Relaxed surfaces of BaTb2O4 (P21/m)

Miller indices refer to the conventional cell with roughly a = 10.5 Å, b = 3.5 Å, c = 30.6 Å, beta = 94.9°. A slab's termination, or an adsorbate's site, needn't be the most stable one. Unless it was free, the lattice is the bulk crystal's, which may come from another functional.

A (21-2) slab (40 Ba, 160 O and 80 Tb atoms), relaxed in r2SCAN with the first 121 atoms held:
280
Lattice="12.5552 0 0 -5.9969 30.8093 0 0 0 29.0127" pbc="T T F"
Tb 1.291 8.209 12.199
Ba -1.172 11.124 12.235
Tb 3.419 18 12.228
O -1.948 22.637 12.176
O 1.361 23.428 12.178
O 7.613 7.762 12.292
O -2.674 18.181 12.326
O 4.322 21.984 12.264
O -1.115 25.593 12.313
O -0.291 29.551 12.301
O 3.532 1.672 12.53
Tb 9.872 2.098 12.511
Ba 5.066 8.766 12.545
O 7.669 21.159 12.522
O -4.102 25.165 12.476
O 3.045 28.902 12.526
Tb 7.578 5.529 12.587
O 5.994 27.419 12.61
O -3.235 28.093 12.639
O 9.312 12.749 12.719
Ba 7.192 17.619 12.707
O 6.33 13.178 12.764
Tb -2.43 30.243 12.872
Tb 1.309 2.201 13.068
Ba 4.242 14.825 13.233
O 5.104 19.266 13.177
O 2.122 19.695 13.221
O 2.114 4.351 13.301
O 5.44 5.025 13.33
O 8.389 3.542 13.415
O 3.764 11.285 13.418
Ba 6.368 23.678 13.395
Tb 3.856 26.915 13.353
Tb 1.562 30.346 13.43
O -4.653 30.772 13.411
O 2.981 7.279 13.464
O 11.725 2.893 13.639
O -0.007 6.851 13.627
O 1.552 14.263 13.614
O 3.821 24.682 13.648
O 7.112 10.46 13.676
Tb 8.015 14.445 13.713
Ba 0.051 21.32 13.705
Tb -2.412 24.235 13.742
O 10.073 9.016 13.762
O 0.827 9.807 13.764
Tb -4.721 26.955 13.91
Ba 5.353 29.941 13.925
Tb 1.613 11.997 13.978
O -0.291 17.315 14.047
O 1.622 26.578 14.008
Tb -0.644 14.836 14.164
Tb 3.854 20.924 14.206
O 3.136 17.081 14.274
O -2.444 20.301 14.282
Tb 1.585 24.338 14.302
Ba -0.928 27.491 14.273
O 9.253 0.792 14.387
O 6.258 1.252 14.417
Ba 10.442 5.361 14.531
Tb 7.929 8.515 14.501
O -0.597 12.552 14.522
O 6.378 15.771 14.53
Tb 5.66 11.928 14.597
Tb -2.397 18.017 14.64
O 7.892 6.275 14.796
O -2.75 15.538 14.757
Tb 7.901 20.856 14.825
Ba 4.161 2.912 14.879
Tb 1.68 5.898 14.894
O -3.868 23.046 15.04
O -0.559 23.836 15.041
Tb -0.629 8.617 15.062
Ba 9.463 11.533 15.099
Tb 1.499 18.408 15.091
O 2.402 22.393 15.128
O 5.693 8.171 15.156
O 7.962 18.59 15.189
O -3.035 26.002 15.177
O -2.211 29.96 15.164
O 6.533 25.573 15.34
O 1.612 2.08 15.393
Tb 7.952 2.507 15.374
Ba 3.146 9.174 15.409
O 5.749 21.568 15.386
O 1.125 29.311 15.389
Tb 5.658 5.938 15.451
O 4.074 27.827 15.473
O -5.155 28.502 15.503
O 7.392 13.157 15.583
O 4.41 13.586 15.627
Ba 5.272 18.027 15.571
Tb -4.35 30.652 15.736
Tb 11.944 2.609 15.931
O 3.184 19.675 16.04
Ba 2.322 15.234 16.096
O 0.202 20.104 16.085
O 0.194 4.759 16.164
O 3.52 5.434 16.194
Tb 1.936 27.323 16.216
O 11.979 0.372 16.274
O 6.469 3.95 16.278
O 1.061 7.688 16.328
O 1.845 11.693 16.281
Ba 4.448 24.087 16.258
Tb -0.358 30.755 16.293
O 9.805 3.302 16.503
O 10.629 7.259 16.49
O 5.192 10.869 16.539
O -0.368 14.672 16.478
O 1.901 25.09 16.512
O 8.153 9.425 16.626
O -1.093 10.215 16.627
Tb 6.095 14.853 16.576
Ba -1.869 21.729 16.568
Tb -4.332 24.644 16.605
Tb -0.307 12.406 16.842
Tb 5.914 27.364 16.774
Ba 3.433 30.35 16.788
O -2.211 17.723 16.91
O -0.298 26.987 16.871
O 3.751 6.024 8.091
O -1.441 9.919 8.124
O 1.195 8.33 8.344
Ba 1.56 4.768 8.631
O 6.761 16.452 8.693
O 10.131 0.611 8.813
Ba 7.791 1.283 8.837
Tb -0.91 7.879 8.839
O -0.832 5.608 9.027
Tb 9.65 11.22 9.039
Ba 0.726 10.789 9.132
Tb 5.301 5.174 9.336
Tb 3 7.741 9.342
O 9.441 7.408 9.497
Tb 5.332 17.858 9.474
O 5.359 1.33 9.631
Ba 8.769 17.284 9.649
O 1.548 29.662 9.59
Tb 11.644 1.697 9.786
Tb 9.607 5.211 9.835
Ba 7.122 8.37 9.781
O -2.14 24.679 9.786
O -1.404 12.38 9.91
O 8.275 12.811 9.871
O 5.199 28.537 9.853
O -4.745 26.637 10.024
O -1.072 27.741 9.96
Ba 6.141 14.386 10.11
Tb -0.62 29.804 10.101
O 1.183 2.565 10.243
O 7.391 4.926 10.205
Ba -4.453 23.952 10.2
O 6.964 18.972 10.252
Tb 3.334 1.794 10.357
O 3.977 19.434 10.41
O 4.004 4.011 10.465
Tb 3.628 29.856 10.456
O 10.46 3.26 10.588
O 4.936 6.908 10.558
Tb 5.668 26.563 10.567
O -2.799 30.444 10.577
O 1.934 6.44 10.736
O 5.679 10.654 10.745
O 2.723 9.466 10.78
O 9.018 10.072 10.751
O 3.497 13.708 10.812
O 5.603 24.253 10.757
O -0.6 8.633 10.909
Ba 1.867 20.752 10.896
Tb -2.687 26.643 10.909
Ba -5.114 29.289 10.895
Tb -2.673 13.962 11.018
Tb -0.672 23.948 11.078
O 5.043 16.741 11.242
O 3.45 26.141 11.198
Ba 1.144 27.272 11.244
Tb 3.602 11.547 11.278
Tb 1.416 14.44 11.445
O 1.639 16.789 11.359
O -0.513 19.798 11.412
O 11.285 0.493 11.486
O 8.211 0.967 11.536
O 8.298 15.431 11.455
Tb 5.761 20.522 11.528
O 1.314 12.126 11.611
Tb 3.565 24.01 11.616
Ba -0.146 4.958 11.724
Tb 9.873 8.122 11.736
O -0.815 15.151 11.744
Tb 7.476 11.511 11.758
O 9.833 5.882 11.88
Tb -0.386 17.562 11.929
Ba 6.211 2.452 12.043
Tb 3.592 5.499 12.162
Tb -2.693 20.442 12.157
O 1.166 17.431 16.975
O 8.276 20.71 17.032
O 7.367 1.084 17.134
Tb -2.445 15.31 17.122
O 4.303 1.614 17.228
Tb 5.959 8.886 17.239
Tb 2.052 21.294 17.162
Tb -0.249 24.703 17.189
O 10.016 12.985 17.276
O 4.488 16.17 17.313
Ba -3.024 27.844 17.327
Tb 3.741 12.402 17.394
O 6.014 6.74 17.525
O 7.925 15.983 17.576
Tb 8.292 18.48 17.566
Ba 8.421 5.673 17.679
O 6.645 23.564 17.744
Tb -0.39 18.807 17.842
Tb 6.167 21.351 17.771
O -2.405 24.306 17.77
Tb -0.341 6.343 17.934
O 3.827 8.688 17.931
O 6.071 18.97 17.921
O -4.977 26.429 17.931
Tb 10.137 9.19 17.986
O 0.479 22.736 17.952
Ba 2.049 3.567 18.06
O -4.167 30.546 18.08
O -0.271 2.405 18.159
Tb 3.719 6.397 18.24
Ba 7.417 11.978 18.25
O 3.945 21.908 18.162
O 4.573 26.083 18.16
O 5.319 28.988 18.213
O -0.878 29.689 18.23
O 5.431 13.522 18.284
O 2.624 13.936 18.341
Tb 5.867 3.091 18.374
Tb 12.209 0.237 18.47
O 2.099 28.122 18.512
Ba 1.168 9.581 18.582
Tb 10.136 3.069 18.729
O 1.683 5.926 18.739
O 10.607 5.151 18.847
Ba 3.113 18.332 18.784
O 1.209 19.985 18.788
O -1.59 20.387 18.78
Tb 3.853 0.389 18.944
O 4.354 4.459 18.939
O -0.727 8.278 18.962
O -0.161 12.335 19.008
Tb -0.107 27.62 18.958
O 7.967 3.261 19.13
O 10.149 0.785 19.16
O 9.43 10.778 19.255
O -2.092 15.205 19.256
Tb 4.33 15.247 19.344
O -0.004 25.466 19.308
Tb -2.304 12.793 19.498
Ba 0.648 14.929 19.522
Ba 2.465 24.464 19.51
Tb 4.194 27.713 19.464
Tb 6.292 24.945 19.572
Ba 7.661 0.656 19.777
Tb 8.138 15.789 19.772
O 8.374 18.237 19.751
Tb 0.089 21.701 19.835
O -2.17 27.273 19.771
O 5.35 1.513 19.916
O 8.236 13.629 19.942
O 6.523 21.027 19.903
Tb -2.195 24.806 19.897
O 2.597 16.251 20.045
Tb 6.162 18.717 20.111
O 6.051 16.429 20.158
Ba -3.493 21.052 20.289
Tb 4.136 21.677 20.421
O 4.729 23.809 20.48
O 2.029 22.329 20.605
O -1.661 22.828 20.601
O -4.263 25.071 20.613
O 4.264 19.518 20.718
O 5.762 26.956 20.665
Ba -4.415 27.407 21.021

A (212) slab (40 Ba, 160 O and 80 Tb atoms), relaxed in r2SCAN with the first 102 atoms held:
280
Lattice="12.5552 0 0 1.6828 31.3424 0 0 0 28.0583" pbc="T T F"
Tb 11.213 12.036 12.016
Tb 9.123 18.064 12.017
Tb 11.01 30.756 12.025
Ba 11.841 2.584 12.349
Ba 12.745 8.886 12.316
Ba 12.512 27.683 12.323
Ba 1.287 14.941 12.356
Ba 11.57 21.48 12.354
O 9.292 1.622 12.524
O 11.152 14.278 12.505
O 9.076 20.32 12.519
O 7.673 6.708 12.623
O 10.66 7.166 12.628
Tb 2.705 11.746 12.567
Tb 13.018 18.263 12.58
O 7.418 25.508 12.615
O 10.405 25.966 12.62
Tb 2.446 30.648 12.581
Tb 3.077 2.026 12.662
O 9.002 12.354 12.725
Tb 5.06 14.411 12.663
O 6.926 18.396 12.738
Tb 2.818 20.929 12.676
O 8.786 31.052 12.72
Ba 5.566 4.991 12.921
Ba 6.507 11.194 12.89
Ba 4.236 17.733 12.887
Ba 5.333 23.789 12.927
Ba 6.237 30.09 12.894
Tb 7.068 1.918 13.218
Tb 8.955 14.611 13.227
Tb 6.865 20.639 13.227
Tb 9.36 5.358 13.454
O 3.016 5.745 13.501
O 5.197 8.674 13.541
Tb 9.107 24.18 13.454
O 2.785 24.63 13.53
O 4.958 27.557 13.564
O 8.507 9.409 13.831
O 8.284 28.174 13.837
O 2.458 0.125 13.931
O 4.436 12.53 13.934
O 3.422 15.348 13.909
O 2.148 19.095 13.927
O 4.929 2.354 14.003
O 1.593 3.04 14.031
Tb 0.783 5.192 13.987
Tb 3.054 7.938 14.045
O 2.237 10.05 13.988
O 11.444 10.912 14.049
O 6.85 15.048 14.035
O 9.308 16.961 14.023
O 4.714 21.097 14.009
Tb 13.104 24.071 14.013
O 2.009 28.969 14.027
O 12.018 0.541 14.127
O 1.455 12.913 14.132
O 12.736 16.661 14.15
O 11.722 19.479 14.125
O 1.366 21.959 14.071
Tb 2.82 26.816 14.071
O 11.229 29.655 14.055
O 7.874 3.834 14.221
O 7.651 22.599 14.227
O 11.2 4.451 14.495
O 0.818 7.378 14.529
O 10.961 23.334 14.518
Tb 7.051 7.828 14.605
O 13.142 26.263 14.557
Tb 6.798 26.65 14.604
Tb 9.293 11.37 14.831
Tb 7.203 17.398 14.832
Tb 9.09 30.09 14.84
Ba 10.825 8.22 15.131
Ba 10.592 27.017 15.138
Ba 9.921 1.918 15.164
Ba 11.922 14.275 15.171
Ba 9.65 20.814 15.169
O 7.372 0.956 15.339
O 9.232 13.612 15.32
O 7.156 19.654 15.334
O 5.753 6.042 15.438
O 8.74 6.5 15.443
Tb 0.785 11.08 15.382
Tb 11.098 17.597 15.395
O 5.498 24.842 15.43
O 8.485 25.3 15.435
Tb 13.081 29.982 15.396
Tb 1.157 1.36 15.477
O 7.082 11.688 15.539
Tb 3.14 13.745 15.478
Tb 13.453 20.263 15.491
O 6.866 30.386 15.534
O 5.006 17.73 15.553
Ba 3.646 4.325 15.735
Ba 4.588 10.528 15.704
Ba 2.316 17.067 15.702
Ba 3.413 23.123 15.742
Ba 4.317 29.424 15.709
Tb 5.148 1.252 16.033
Tb 7.035 13.945 16.041
Tb 4.945 19.973 16.042
O 6.42 26.02 7.716
Ba 7.985 24.471 8.326
O 12.4 10.552 8.396
O 13.122 19.13 8.436
O 8.671 28.648 8.358
Tb 6.525 28.116 8.511
O 12.348 29.178 8.457
O 5.485 14.062 8.639
O 5.99 30.209 8.567
O 0.714 0.125 8.682
O 3.303 1.964 8.7
O 2.524 12.056 8.723
Tb 4.596 25.171 8.739
O 3.079 21.019 8.78
O 5.83 23.313 8.845
Ba 1.699 27.519 8.798
Ba 0.932 2.569 8.936
O 4.053 17.812 8.861
Ba 13.599 22.224 8.873
O 2.416 24.617 8.968
O 4.31 27.401 9.042
Tb 10.994 9.107 9.122
Tb 10.6 27.982 9.104
Ba 2.061 9.592 9.238
Tb 12.998 12.55 9.249
Ba 3.116 15.676 9.251
Tb 12.883 31.122 9.287
Tb 2.448 19.068 9.627
Tb 11.464 19.231 9.636
Tb 4.425 31.213 9.606
O 11.117 2.201 9.72
Tb 4.382 12.502 9.713
O 10.966 21.317 9.732
O 9.59 7.415 9.824
O 12.989 14.705 9.762
O 9.361 26.052 9.839
Ba 8.25 30.637 9.785
O 12.504 7.897 9.874
Tb 4.689 21.82 9.946
O 12.216 26.496 9.945
O 8.977 0.339 9.962
Tb 4.824 2.607 9.975
O 10.691 13.003 9.994
Tb 6.812 15.004 10.009
Ba 6.073 18.592 9.998
O 8.983 19.071 9.992
Ba 7.501 5.799 10.105
Ba 8.453 11.811 10.074
Tb 9.108 2.438 10.486
Tb 10.998 15.217 10.544
Tb 8.816 21.265 10.548
O 4.981 6.512 10.676
O 6.945 3.207 10.751
Tb 11.253 6.135 10.793
Tb 10.989 24.899 10.802
O 6.762 28.176 10.781
O 7.111 9.503 10.913
O 10.368 10.1 10.948
O 4.585 25.263 10.919
O 4.143 10.653 10.984
O 6.638 21.181 11.05
O 8.786 15.638 11.115
O 5.386 16.019 11.109
O 10.19 28.8 11.071
O 4.472 0.897 11.153
O 6.454 13.233 11.177
O 11.25 17.533 11.227
O 4.06 19.785 11.191
O 13.371 20.045 11.223
Tb 2.382 24.732 11.202
Tb 4.581 27.538 11.233
O 3.683 3.817 11.306
O 9.735 4.619 11.277
Tb 2.759 5.849 11.316
O 0.76 11.574 11.251
O 3.419 13.57 11.312
O 2.057 17.268 11.344
O 4.045 29.741 11.314
O 13.1 30.383 11.339
O 1.367 1.329 11.391
Tb 5.033 8.602 11.358
O 3.352 22.66 11.412
O 9.575 23.183 11.51
O 0.601 5.293 11.632
O 2.756 8.063 11.664
Tb 8.551 27.209 11.67
Tb 8.895 8.529 11.818
O 12.825 23.926 11.797
O 2.395 26.912 11.797
Tb 7.263 23.48 16.24
O 1.207 5.096 16.261
O 3.333 8.082 16.261
Tb 7.607 4.799 16.388
O 13.402 23.946 16.395
O 3.001 26.715 16.426
O 6.583 8.826 16.548
O 12.805 9.348 16.646
O 3.058 1.625 16.719
O 12.113 2.267 16.744
O 1.546 14.74 16.715
O 12.739 18.438 16.747
Tb 11.124 23.406 16.7
Tb 13.399 26.159 16.742
O 2.236 30.68 16.667
Tb 11.577 4.471 16.825
O 2.787 11.963 16.835
O 4.908 14.476 16.832
O 2.842 20.434 16.807
O 6.423 27.39 16.781
O 12.475 28.191 16.752
Tb 1.22 7.276 16.856
O 12.098 12.224 16.867
O 10.772 15.99 16.949
O 7.372 16.37 16.944
O 9.704 18.776 16.882
O 11.686 31.112 16.905
O 5.968 3.208 16.987
O 9.52 10.827 17.008
O 11.573 6.745 17.139
O 12.015 21.355 17.075
O 5.79 21.908 17.11
O 9.047 22.505 17.145
O 9.396 3.833 17.278
Tb 5.168 7.11 17.256
Tb 4.905 25.874 17.266
O 9.213 28.801 17.307
O 11.177 25.496 17.382
Tb 7.342 10.743 17.51
Tb 5.16 16.791 17.514
Tb 7.05 29.57 17.572
Tb 9.346 17.004 18.049
Ba 7.705 20.197 17.984
Ba 8.657 26.21 17.953
O 5.498 0.327 18.096
O 3.942 5.513 18.113
Tb 11.469 10.188 18.113
O 7.175 12.937 18.066
Ba 10.085 13.416 18.06
O 5.466 19.005 18.065
Tb 11.334 29.402 18.083
O 6.796 5.956 18.22
O 3.654 24.111 18.184
O 6.567 24.594 18.235
Ba 7.907 1.372 18.273
O 5.192 10.691 18.326
O 3.168 17.303 18.297
Tb 11.776 19.506 18.345
O 5.041 29.807 18.339
Tb 4.694 12.777 18.423
Tb 1.154 12.94 18.431
Tb 11.733 0.795 18.452
Tb 3.275 0.887 18.771
Ba 13.042 16.333 18.807
Tb 3.16 19.459 18.81
Ba 1.542 22.417 18.82
Tb 5.164 22.901 18.937
Tb 5.558 4.027 18.954
O 11.847 4.607 19.016
O 1.187 7.391 19.09
Ba 2.671 29.439 19.122
O 10.328 8.695 19.214
Ba 2.559 9.784 19.185
O 12.105 14.196 19.198
Ba 1.903 4.489 19.26
Tb 11.562 6.838 19.319
O 13.079 10.99 19.279
O 1.079 19.953 19.335
O 1.206 0.541 19.376
O 10.673 17.947 19.419
O 12.855 30.045 19.359
O 10.168 1.799 19.492
Tb 9.633 3.893 19.548
O 3.81 2.83 19.601
O 3.036 12.879 19.622
O 7.487 3.36 19.7
Ba 8.173 7.537 19.732
O 3.758 21.456 19.662
O 9.738 5.988 20.342

A (100) slab (10 Ba, 40 O and 20 Tb atoms), relaxed in r2SCAN with the first 28 atoms held:
70
Lattice="3.4717 0 0 0 30.6099 0 0 0 27.7388" pbc="T T F"
Tb 2.604 4.769 11.775
O 0.868 28.001 11.794
O 2.604 21.181 11.992
Tb 2.604 29.35 12.31
O 0.868 0.328 12.586
O 2.604 25.546 12.56
Ba 2.604 13.991 12.698
O 0.868 16.085 12.696
Tb 2.604 23.299 12.796
O 0.868 4.286 13.235
Ba 0.868 8.124 13.36
Tb 2.604 17.347 13.405
O 2.604 10.521 13.568
O 0.868 18.915 13.677
Ba 2.604 2.016 13.812
O 0.868 22.82 14.262
Ba 0.868 26.571 14.388
O 2.604 28.913 14.579
O 2.604 6.643 14.841
O 0.868 13.558 14.818
Tb 0.868 11.266 14.94
Ba 2.604 20.562 14.876
Tb 0.868 5.114 15.382
O 2.604 16.597 15.625
O 0.868 1.285 15.788
O 2.604 25.091 15.896
Tb 0.868 29.636 15.938
O 0.868 9.215 16.061
Ba 0.868 9.729 8.016
O 2.604 8.034 8.627
O 2.604 11.704 8.81
Ba 0.868 28.363 9.153
Tb 0.868 13.121 9.345
O 2.604 14.612 9.624
O 2.604 26.624 9.646
Tb 0.868 7.207 10.03
O 2.604 30.339 10.101
Ba 0.868 16.661 10.166
O 0.868 5.127 10.395
Tb 0.868 1.273 10.64
O 0.868 9.536 10.712
Tb 0.868 25.717 11.037
O 2.604 18.343 11.071
O 2.604 2.516 11.166
O 0.868 12.378 11.314
Tb 2.604 10.72 11.354
O 0.868 23.622 11.4
O 2.604 7.121 11.581
Tb 0.868 19.957 11.708
O 2.604 3.943 16.109
O 2.604 11.824 16.17
Tb 2.604 14.06 16.39
Tb 0.868 23.524 16.407
Tb 2.604 7.985 16.634
O 0.868 19.761 16.701
O 0.868 27.462 16.897
O 2.604 22.353 17.099
Tb 0.868 17.097 17.153
O 2.604 30.219 17.247
Tb 2.604 1.741 17.27
O 0.868 6.484 17.379
O 0.868 14.914 17.43
Tb 2.604 26.319 17.655
Tb 2.604 20.065 18.206
O 2.604 17.936 18.288
O 0.868 2.883 18.424
O 0.868 24.866 18.421
Ba 2.604 4.719 18.649
O 0.868 21.229 19.387
Ba 2.604 23.022 19.661

A (101) slab (20 Ba, 80 O and 40 Tb atoms), relaxed in r2SCAN with the first 87 atoms held:
140
Lattice="3.4717 0 0 0 33.1746 0 0 0 35.8991" pbc="T T F"
Tb 0.868 1.995 12.14
Tb 2.604 5.085 12.579
O 2.604 24.621 12.66
Ba 0.868 8.443 13.105
Ba 0.868 15.365 13.108
O 2.604 1.042 13.235
Tb 0.868 11.957 13.491
Tb 0.868 18.849 13.469
O 2.604 20.298 13.491
O 2.604 28.452 13.518
O 0.868 3.823 13.56
Tb 2.604 22.561 13.59
O 2.604 10.384 13.725
O 2.604 17.337 13.737
O 0.868 31.662 13.729
O 2.604 13.379 13.768
Ba 0.868 26.168 14.073
O 2.604 6.492 14.397
Tb 0.868 29.564 14.581
Tb 2.604 32.67 14.948
O 0.868 22.568 15.132
Ba 2.604 2.891 15.456
O 0.868 11.723 15.791
O 0.868 15.681 15.761
O 0.868 18.676 15.803
O 2.604 30.572 15.799
Tb 0.868 6.498 15.939
O 0.868 0.608 16.011
O 0.868 8.762 16.037
Tb 2.604 17.103 16.037
O 2.604 25.237 15.969
Tb 2.604 10.211 16.06
O 0.868 28.018 16.294
Ba 2.604 13.694 16.42
Ba 2.604 20.617 16.424
O 0.868 4.439 16.869
Tb 0.868 23.975 16.95
Tb 2.604 27.065 17.388
O 2.604 6.703 17.517
Ba 0.868 30.499 17.905
O 2.604 22.958 18.032
Tb 0.868 0.906 18.302
O 2.604 10.673 18.337
O 2.604 2.349 18.368
Tb 2.604 4.649 18.442
O 2.604 17.088 18.381
O 0.868 25.783 18.382
O 0.868 20.338 18.547
O 2.604 32.487 18.539
O 0.868 13.949 18.57
Ba 0.868 8.333 18.893
O 2.604 28.525 19.166
Tb 0.868 11.811 19.405
Tb 0.868 18.191 19.404
Tb 2.604 14.984 19.742
Tb 2.604 21.364 19.741
O 0.868 4.65 19.98
Ba 2.604 24.842 20.253
O 0.868 0.688 20.607
O 2.604 12.836 20.599
O 2.604 19.225 20.576
Tb 0.868 28.526 20.704
O 2.604 7.392 20.764
O 0.868 16.086 20.765
O 0.868 22.501 20.809
O 0.868 30.825 20.778
Tb 2.604 32.269 20.844
O 0.868 10.217 21.114
Ba 2.604 2.675 21.241
O 0.868 26.472 21.629
Tb 0.868 6.11 21.758
Tb 2.604 9.2 22.196
O 2.604 28.736 22.277
Ba 0.868 12.558 22.722
Ba 0.868 19.48 22.726
O 2.604 5.156 22.852
Tb 0.868 16.072 23.109
Tb 0.868 22.964 23.086
O 2.604 24.413 23.109
O 2.604 32.566 23.135
O 0.868 7.938 23.177
Tb 2.604 26.676 23.207
O 0.868 2.602 23.347
O 2.604 14.499 23.343
O 2.604 17.493 23.385
O 2.604 21.452 23.355
Ba 0.868 30.283 23.69
O 0.868 1.977 8.262
Ba 0.868 26.501 8.478
O 2.604 28.429 8.771
Tb 0.868 30.268 8.823
O 2.604 31.553 8.758
O 2.604 6.386 8.972
O 2.604 12.885 9.016
O 0.868 16.324 9.035
Tb 2.604 1.06 9.134
Ba 0.868 4.487 9.087
O 0.868 9.801 9.096
O 2.604 24.719 9.593
Tb 0.868 7.726 9.776
Tb 0.868 13.823 9.824
Tb 2.604 10.794 9.999
Tb 2.604 16.97 10.045
O 0.868 0.313 10.628
Ba 2.604 20.613 10.75
O 2.604 2.951 10.877
O 0.868 29.755 10.919
O 2.604 8.625 11.074
O 2.604 15.177 11.097
O 0.868 18.79 11.107
Tb 0.868 24.478 11.075
O 0.868 26.805 11.094
O 0.868 12.017 11.221
Tb 2.604 28.265 11.261
O 0.868 5.976 11.545
Ba 2.604 31.893 11.692
O 0.868 22.339 11.918
O 2.604 10.907 23.787
Tb 0.868 0.523 24.363
Tb 2.604 3.56 24.604
O 0.868 26.457 24.731
Ba 2.604 6.772 25.172
O 2.604 1.508 25.349
O 0.868 4.905 25.407
Tb 0.868 10.354 25.383
Tb 2.604 14.036 25.502
O 0.868 15.759 25.529
O 0.868 19.661 25.53
Tb 2.604 21.252 25.523
O 0.868 22.63 25.473
O 2.604 29.271 25.581
O 0.868 12.744 25.702
O 0.868 31.917 25.762
Ba 2.604 17.682 26.04
O 2.604 9.339 26.12
Ba 2.604 24.978 26.1
Tb 0.868 28.15 26.771
Tb 2.604 31.066 26.912
O 2.604 26.861 27.365
O 0.868 30.004 27.857
